Relaxed surfaces of YMoO3 (Pnma)

Miller indices refer to the conventional cell with roughly a = 5.9 Å, b = 8.1 Å, c = 5.5 Å. A slab's termination, or an adsorbate's site, needn't be the most stable one. Unless it was free, the lattice is the bulk crystal's, which may come from another functional.

A (100) slab with H added as an adsorbate (1 H, 8 Mo, 24 O and 8 Y atoms, net moment 1 μB), relaxed in r2SCAN with the first 28 atoms held:
41
Lattice="5.3789 0 0 0 7.7617 0 0 0 26.2711" pbc="T T F"
O 0.785 4.055 6.657
O 0.785 7.589 6.656
O 3.126 5.822 7.127
Y 5.339 1.94 7.259
Mo 2.528 3.92 7.572
Mo 2.527 7.723 7.571
Y 5.231 5.822 7.661
O 1.956 1.941 7.998
O 4.34 0.51 8.694
O 4.34 3.37 8.695
O 1.909 4.247 9.432
O 1.908 7.393 9.431
O 4.775 5.821 9.925
Y 2.916 1.94 10.06
Mo 0.086 3.89 10.405
Mo 0.086 7.751 10.405
O 0.792 1.94 10.8
Y 2.712 5.82 10.866
O 3.817 0.484 11.608
O 3.817 3.396 11.608
O 1.128 4.365 12.163
O 1.128 7.277 12.163
Y 0.022 1.939 12.905
O 3.481 5.821 12.971
Mo 2.775 0.009 13.366
Mo 2.776 3.871 13.366
Y 0.226 5.821 13.712
O 2.086 1.94 13.846
O 4.628 0.328 14.319
O 4.467 3.333 14.454
O 1.644 4.399 15.095
O 1.703 7.213 15.067
O 4.766 5.82 15.818
Y 2.778 2.009 16.019
Mo 5.325 0.07 16.166
Mo 0.035 3.898 16.309
O 0.59 2.021 16.533
Y 2.713 5.831 16.565
O 3.565 0.211 17.067
O 3.65 3.77 17.083
H 0.963 4.681 17.652

A (100) slab with H added as an adsorbate (1 H, 8 Mo, 24 O and 8 Y atoms, net moment 1 μB), relaxed in r2SCAN with the first 28 atoms held:
41
Lattice="5.3789 0 0 0 7.7617 0 0 0 26.2711" pbc="T T F"
O 0.785 4.055 6.657
O 0.785 7.589 6.656
O 3.126 5.822 7.127
Y 5.339 1.94 7.259
Mo 2.528 3.92 7.572
Mo 2.527 7.723 7.571
Y 5.231 5.822 7.661
O 1.956 1.941 7.998
O 4.34 0.51 8.694
O 4.34 3.37 8.695
O 1.909 4.247 9.432
O 1.908 7.393 9.431
O 4.775 5.821 9.925
Y 2.916 1.94 10.06
Mo 0.086 3.89 10.405
Mo 0.086 7.751 10.405
O 0.792 1.94 10.8
Y 2.712 5.82 10.866
O 3.817 0.484 11.608
O 3.817 3.396 11.608
O 1.128 4.365 12.163
O 1.128 7.277 12.163
Y 0.022 1.939 12.905
O 3.481 5.821 12.971
Mo 2.775 0.009 13.366
Mo 2.776 3.871 13.366
Y 0.226 5.821 13.712
O 2.086 1.94 13.846
O 4.625 0.314 14.321
O 4.449 3.319 14.496
O 1.762 4.39 15.139
O 1.683 7.242 15.061
O 4.698 5.841 15.777
Y 2.705 2.045 15.985
Mo 5.328 0.099 16.181
Mo 0.094 3.976 16.309
Y 2.715 5.996 16.55
O 0.592 1.964 16.609
O 3.536 0.302 17.07
O 3.544 3.782 17.341
H 3.67 3.546 18.265

A (100) slab (8 Mo, 24 O and 8 Y atoms), relaxed in HSE06+D4 with the first 28 atoms held:
40
Lattice="5.3789 0 0 0 7.7617 0 0 0 26.2711" pbc="T T F"
O 0.785 4.055 6.657
O 0.785 7.589 6.656
O 3.126 5.822 7.127
Y 5.339 1.94 7.259
Mo 2.528 3.92 7.572
Mo 2.527 7.723 7.571
Y 5.231 5.822 7.661
O 1.956 1.941 7.998
O 4.34 0.51 8.694
O 4.34 3.37 8.695
O 1.909 4.247 9.432
O 1.908 7.393 9.431
O 4.775 5.821 9.925
Y 2.916 1.94 10.06
Mo 0.086 3.89 10.405
Mo 0.086 7.751 10.405
O 0.792 1.94 10.8
Y 2.712 5.82 10.866
O 3.817 0.484 11.608
O 3.817 3.396 11.608
O 1.128 4.365 12.163
O 1.128 7.277 12.163
Y 0.022 1.939 12.905
O 3.481 5.821 12.971
Mo 2.775 0.009 13.366
Mo 2.776 3.871 13.366
Y 0.226 5.821 13.712
O 2.086 1.94 13.846
O 4.599 0.366 14.311
O 4.599 3.513 14.31
O 1.64 4.4 15.057
O 1.639 7.241 15.057
O 4.7 5.821 15.795
Y 2.558 1.94 16.083
Mo 5.219 0.059 16.155
Mo 5.219 3.821 16.155
Y 2.687 5.821 16.435
O 0.476 1.94 16.624
O 3.465 0.167 17.064
O 3.466 3.713 17.064

A (100) slab with H added as an adsorbate (1 H, 8 Mo, 24 O and 8 Y atoms, net moment 1 μB), relaxed in HSE06+D4 with the first 28 atoms held:
41
Lattice="5.3789 0 0 0 7.7617 0 0 0 26.2711" pbc="T T F"
O 0.785 4.055 6.657
O 0.785 7.589 6.656
O 3.126 5.822 7.127
Y 5.339 1.94 7.259
Mo 2.528 3.92 7.572
Mo 2.527 7.723 7.571
Y 5.231 5.822 7.661
O 1.956 1.941 7.998
O 4.34 0.51 8.694
O 4.34 3.37 8.695
O 1.909 4.247 9.432
O 1.908 7.393 9.431
O 4.775 5.821 9.925
Y 2.916 1.94 10.06
Mo 0.086 3.89 10.405
Mo 0.086 7.751 10.405
O 0.792 1.94 10.8
Y 2.712 5.82 10.866
O 3.817 0.484 11.608
O 3.817 3.396 11.608
O 1.128 4.365 12.163
O 1.128 7.277 12.163
Y 0.022 1.939 12.905
O 3.481 5.821 12.971
Mo 2.775 0.009 13.366
Mo 2.776 3.871 13.366
Y 0.226 5.821 13.712
O 2.086 1.94 13.846
O 4.627 0.328 14.292
O 4.458 3.315 14.448
O 1.688 7.194 15.046
O 1.631 4.401 15.075
O 4.78 5.822 15.801
Y 2.784 2.013 15.991
Mo 5.32 0.079 16.123
Mo 0.032 3.89 16.27
O 0.616 2.03 16.502
Y 2.726 5.834 16.503
O 3.547 0.211 17.009
O 3.662 3.778 17.035
H 0.98 4.683 17.598
